Relaxed structures: P4/nmm CaHI(001) on R-3 CaSnO3(10-14)

6 cells of CaHI(001) on 2 of CaSnO3(10-14), with [110] along [1-210]; the film is strained by −3.0% and −4.4% in the plane and +6.3% along its normal. The learned potential PET-MAD placed the film on the substrate, for up to three pairs of terminations. DFT then relaxed up to 6 Å on each side of the interface, with the rest of the substrate held and the rest of the film rigid, and the same atoms of each slab alone.

The interface (64 Ca, 36 H, 36 I, 84 O and 28 Sn atoms), relaxed in r2SCAN+rVV10:
248
Lattice="5.5036 0 0 0 16.2775 0 0 0 60.48" pbc="T T F"
O 3.832 0.21 6.711
O 3.832 8.349 6.711
O 5.064 5.6 7.336
O 5.064 13.739 7.336
O 0.91 1.284 7.421
O 0.91 9.422 7.421
Sn 5.427 7.565 7.68
Sn 5.427 15.704 7.68
Ca 5.488 3.33 7.791
Ca 5.488 11.469 7.791
Ca 2.918 5.326 8.095
Ca 2.918 13.464 8.095
Sn 2.73 0.902 8.232
Sn 2.73 9.041 8.232
O 3.362 2.914 8.433
O 3.362 11.053 8.433
O 1.753 7.175 8.563
O 1.753 15.313 8.563
O 4.33 8.088 9.329
O 4.33 16.227 9.329
O 1.128 4.163 9.561
O 1.128 12.302 9.561
O 2.09 1.298 10.236
O 2.09 9.437 10.236
O 3.705 5.09 10.287
O 3.705 13.229 10.287
Sn 2.743 3.206 10.502
Sn 2.743 11.345 10.502
Ca 2.737 7.132 10.769
Ca 2.737 15.271 10.769
Ca 0.01 0.783 11.035
Ca 0.01 8.922 11.035
Sn 0.004 4.688 11.212
Sn 0.004 12.827 11.212
O 4.544 2.817 11.421
O 4.544 10.956 11.421
O 0.659 6.604 11.526
O 0.659 14.743 11.526
O 1.628 3.708 12.172
O 1.628 11.846 12.172
O 3.876 7.909 12.553
O 3.876 16.048 12.553
O 4.838 5.008 13.213
O 4.838 13.147 13.213
O 0.962 0.671 13.274
O 0.962 8.81 13.274
Sn 0 6.93 13.504
Sn 0 15.069 13.504
Ca 0 2.704 13.7
Ca 0 10.842 13.7
Ca 2.752 4.496 14.003
Ca 2.752 12.634 14.003
Sn 2.752 0.269 14.199
Sn 2.752 8.408 14.199
O 1.79 6.528 14.429
O 1.79 14.667 14.429
O 3.418 2.191 14.491
O 3.418 10.33 14.491
O 4.379 7.429 15.15
O 4.379 15.568 15.15
O 1.124 3.492 15.531
O 1.124 11.63 15.531
O 2.086 0.591 16.19
O 2.086 8.73 16.19
O 3.713 4.393 16.252
O 3.713 12.531 16.252
Sn 2.752 2.513 16.482
Sn 2.752 10.652 16.482
Ca 2.752 6.425 16.678
Ca 2.752 14.564 16.678
Ca 0 0.079 16.981
Ca 0 8.217 16.981
Sn 0 3.991 17.177
Sn 0 12.13 17.177
O 4.542 2.111 17.407
O 4.542 10.25 17.407
O 0.666 5.913 17.468
O 0.666 14.052 17.468
O 1.628 3.012 18.128
O 1.628 11.151 18.128
O 3.876 7.213 18.509
O 3.876 15.352 18.509
O 4.838 4.312 19.168
O 0.962 8.114 19.23
O 4.838 12.451 19.168
O 0.962 16.253 19.23
Sn 0 6.234 19.459
Sn 0 14.373 19.459
Ca 0 2.008 19.656
Ca 0 10.147 19.656
Ca 2.752 3.8 19.958
Ca 2.752 11.939 19.958
Sn 2.752 7.713 20.155
Sn 2.752 15.851 20.155
O 3.418 1.496 20.446
O 1.79 5.833 20.384
O 3.418 9.634 20.446
O 1.79 13.972 20.384
O 4.379 6.734 21.105
O 4.379 14.872 21.105
O 1.124 2.796 21.486
O 1.124 10.935 21.486
O 2.095 8.044 22.136
O 2.096 16.182 22.13
O 3.721 3.684 22.236
O 3.719 11.823 22.229
Sn 2.751 1.819 22.446
Sn 2.749 9.959 22.448
Ca 2.738 5.71 22.606
Ca 2.736 13.848 22.6
Ca 0.01 7.526 22.887
Ca 0.012 15.662 22.87
Sn 0.013 3.291 23.159
Sn 0.007 11.432 23.156
O 4.553 1.414 23.371
O 0.657 5.205 23.414
O 4.552 9.559 23.376
O 0.661 13.337 23.41
O 1.635 2.353 24.099
O 1.631 10.497 24.104
O 3.919 6.549 24.31
O 3.916 14.682 24.296
O 0.984 7.479 25.108
O 0.993 15.609 25.056
O 4.89 3.589 25.222
O 4.869 11.75 25.221
Sn 0.021 5.596 25.401
Sn 0.02 13.746 25.39
Ca 5.351 1.179 25.577
Ca 5.367 9.356 25.595
Ca 2.77 3.171 25.905
Sn 2.826 7.075 25.939
Ca 2.749 11.306 25.92
Sn 2.816 15.22 25.919
O 1.844 5.23 26.205
O 1.833 13.384 26.234
O 3.193 0.881 26.267
O 3.221 9.024 26.277
O 4.395 6.241 26.922
O 4.425 14.473 26.895
I 0.653 10.48 29.134
I 3.431 2.42 29.326
I 0.687 15.959 29.295
I 0.669 5.092 29.457
I 3.398 7.801 29.512
I 3.401 13.172 29.465
Ca 0.676 2.382 31.022
Ca 3.418 5.088 31.048
Ca 0.659 7.794 31.044
Ca 3.401 10.5 31.03
Ca 0.658 13.213 30.979
Ca 3.42 15.941 30.963
H 2.056 1.014 32.246
H 4.79 1.012 32.237
H 2.03 14.59 32.242
H 4.8 14.59 32.239
H 2.053 3.707 32.289
H 4.789 3.707 32.286
H 2.033 6.442 32.309
H 4.794 6.443 32.306
H 2.01 9.183 32.279
H 4.805 9.182 32.27
H 2.003 11.843 32.259
H 4.811 11.844 32.252
Ca 3.42 2.365 33.542
Ca 0.665 5.079 33.528
Ca 3.411 7.8 33.521
Ca 3.412 13.224 33.487
Ca 0.666 15.935 33.517
Ca 0.658 10.513 33.568
I 0.663 2.37 35.164
I 3.415 5.083 35.164
I 0.663 7.796 35.164
I 3.415 10.509 35.164
I 0.663 13.222 35.164
I 3.415 15.935 35.164
I 3.415 2.372 38.618
I 0.663 5.084 38.618
I 3.415 7.797 38.618
I 0.663 10.51 38.618
I 3.415 13.223 38.618
I 0.663 15.936 38.618
Ca 0.664 2.37 40.283
Ca 3.416 5.083 40.283
Ca 0.664 7.796 40.283
Ca 3.416 10.509 40.283
Ca 0.664 13.222 40.283
Ca 3.416 15.935 40.283
H 2.041 1.012 41.549
H 4.792 1.013 41.547
H 2.04 3.726 41.547
H 4.793 3.725 41.549
H 2.041 6.438 41.549
H 4.792 6.439 41.547
H 2.04 9.152 41.547
H 4.793 9.151 41.549
H 2.041 11.864 41.549
H 4.792 11.864 41.547
H 2.04 14.578 41.547
H 4.793 14.577 41.549
Ca 3.416 2.372 42.812
Ca 0.664 5.084 42.812
Ca 3.416 7.797 42.812
Ca 0.664 10.51 42.812
Ca 3.416 13.223 42.812
Ca 0.664 15.936 42.812
I 0.663 2.37 44.475
I 3.415 5.083 44.475
I 0.663 7.796 44.475
I 3.415 10.509 44.475
I 0.663 13.222 44.475
I 3.415 15.935 44.475
I 3.415 2.372 47.929
I 0.663 5.084 47.929
I 3.415 7.797 47.929
I 0.663 10.51 47.929
I 3.415 13.223 47.929
I 0.663 15.936 47.929
Ca 0.664 2.37 49.594
Ca 3.416 5.083 49.594
Ca 0.664 7.796 49.594
Ca 3.416 10.509 49.594
Ca 0.664 13.222 49.594
Ca 3.416 15.935 49.594
H 4.792 1.015 50.849
H 2.04 3.728 50.849
H 4.792 6.441 50.849
H 2.04 9.153 50.849
H 4.792 11.866 50.849
H 2.04 14.579 50.849
H 2.04 1.014 50.851
H 4.792 3.726 50.851
H 2.04 6.439 50.851
H 4.792 9.152 50.851
H 2.04 11.865 50.851
H 4.792 14.578 50.851
Ca 3.417 2.374 52.111
Ca 0.665 5.087 52.111
Ca 3.417 7.8 52.111
Ca 0.665 10.513 52.111
Ca 3.417 13.226 52.111
Ca 0.665 15.938 52.111
I 0.665 2.373 53.766
I 3.417 5.086 53.766
I 0.665 7.799 53.766
I 3.417 10.512 53.766
I 0.665 13.225 53.766
I 3.417 15.938 53.766

The strained slab of P4/nmm CaHI(001) alone (36 Ca, 36 H and 36 I atoms), relaxed in r2SCAN+rVV10:
108
Lattice="5.5036 0 0 0 16.2775 0 0 0 38.4" pbc="T T F"
I 3.417 2.373 6.99
I 0.667 5.086 6.991
I 3.416 7.798 6.991
I 0.668 10.51 6.99
I 3.418 13.224 6.99
I 0.665 15.937 6.99
Ca 0.665 2.375 8.646
Ca 3.417 5.086 8.648
Ca 0.664 7.799 8.647
Ca 3.417 10.512 8.645
Ca 0.665 13.225 8.645
Ca 3.416 15.94 8.645
H 2.04 1.015 9.906
H 4.794 1.014 9.904
H 2.041 3.726 9.906
H 4.793 3.727 9.908
H 2.041 6.44 9.906
H 4.792 6.439 9.905
H 2.04 9.155 9.904
H 4.794 9.155 9.906
H 2.041 11.864 9.905
H 4.793 11.865 9.903
H 2.04 14.578 9.903
H 4.794 14.579 9.903
Ca 3.417 2.37 11.163
Ca 0.666 5.084 11.162
Ca 3.417 7.798 11.162
Ca 0.665 10.51 11.164
Ca 3.417 13.223 11.161
Ca 0.665 15.935 11.162
I 0.668 2.371 12.808
I 3.42 5.084 12.808
I 0.668 7.796 12.808
I 3.42 10.509 12.808
I 0.668 13.222 12.808
I 3.42 15.935 12.808
I 3.42 2.372 16.262
I 0.668 5.085 16.262
I 3.42 7.798 16.262
I 0.668 10.511 16.262
I 3.42 13.223 16.262
I 0.668 15.936 16.262
Ca 0.669 2.371 17.927
Ca 3.421 5.084 17.927
Ca 0.669 7.797 17.927
Ca 3.421 10.509 17.927
Ca 0.669 13.222 17.927
Ca 3.421 15.935 17.927
H 2.046 1.012 19.193
H 4.797 1.013 19.192
H 2.045 3.726 19.192
H 4.798 3.725 19.193
H 2.046 6.438 19.193
H 4.797 6.439 19.192
H 2.045 9.152 19.192
H 4.798 9.151 19.193
H 2.046 11.864 19.193
H 4.797 11.865 19.192
H 2.045 14.578 19.192
H 4.798 14.577 19.193
Ca 3.42 2.372 20.457
Ca 0.669 5.085 20.457
Ca 3.42 7.798 20.457
Ca 0.669 10.511 20.457
Ca 3.42 13.223 20.457
Ca 0.669 15.936 20.457
I 0.668 2.371 22.119
I 3.42 5.084 22.119
I 0.668 7.796 22.119
I 3.42 10.509 22.119
I 0.668 13.222 22.119
I 3.42 15.935 22.119
I 3.42 2.372 25.573
I 0.668 5.085 25.573
I 3.42 7.798 25.573
I 0.668 10.511 25.573
I 3.42 13.223 25.573
I 0.668 15.936 25.573
Ca 0.669 2.371 27.238
Ca 3.421 5.084 27.238
Ca 0.669 7.797 27.238
Ca 3.421 10.509 27.238
Ca 0.669 13.222 27.238
Ca 3.421 15.935 27.238
H 2.045 1.014 28.495
H 4.797 1.015 28.494
H 2.045 3.728 28.494
H 4.797 3.727 28.495
H 2.045 6.44 28.495
H 4.797 6.441 28.494
H 2.045 9.154 28.494
H 4.797 9.152 28.495
H 2.045 11.865 28.495
H 4.797 11.867 28.494
H 2.045 14.58 28.494
H 4.797 14.578 28.495
Ca 3.421 2.374 29.755
Ca 0.67 5.087 29.755
Ca 3.421 7.8 29.755
Ca 0.67 10.513 29.755
Ca 3.421 13.226 29.755
Ca 0.67 15.939 29.755
I 0.67 2.373 31.41
I 3.422 5.086 31.41
I 0.67 7.799 31.41
I 3.422 10.512 31.41
I 0.67 13.225 31.41
I 3.422 15.938 31.41
